Relaxed crystal structures

ScAlO3 (Pm-3m), relaxed in HSE06:
{"group": "Pm-3m", "cell": {"a": 3.602}, "sites": [["Sc", "1a", 0, 0, 0], ["Al", "1b", 0.5, 0.5, 0.5], ["O", "3c", 0, 0.5, 0.5]]}

LaGaO3 (Pm-3m), relaxed in HSE06:
{"group": "Pm-3m", "cell": {"a": 3.872}, "sites": [["La", "1a", 0, 0, 0], ["Ga", "1b", 0.5, 0.5, 0.5], ["O", "3c", 0, 0.5, 0.5]]}

ScGaO3 (Pm-3m), relaxed in HSE06:
{"group": "Pm-3m", "cell": {"a": 3.734}, "sites": [["Sc", "1a", 0, 0, 0], ["Ga", "1b", 0.5, 0.5, 0.5], ["O", "3c", 0, 0.5, 0.5]]}

YInO3 (Pm-3m), relaxed in HSE06:
{"group": "Pm-3m", "cell": {"a": 4.076}, "sites": [["Y", "1a", 0, 0, 0], ["In", "1b", 0.5, 0.5, 0.5], ["O", "3c", 0, 0.5, 0.5]]}

YAlO3 (Pm-3m), relaxed in HSE06:
{"group": "Pm-3m", "cell": {"a": 3.675}, "sites": [["Y", "1a", 0, 0, 0], ["Al", "1b", 0.5, 0.5, 0.5], ["O", "3c", 0, 0.5, 0.5]]}
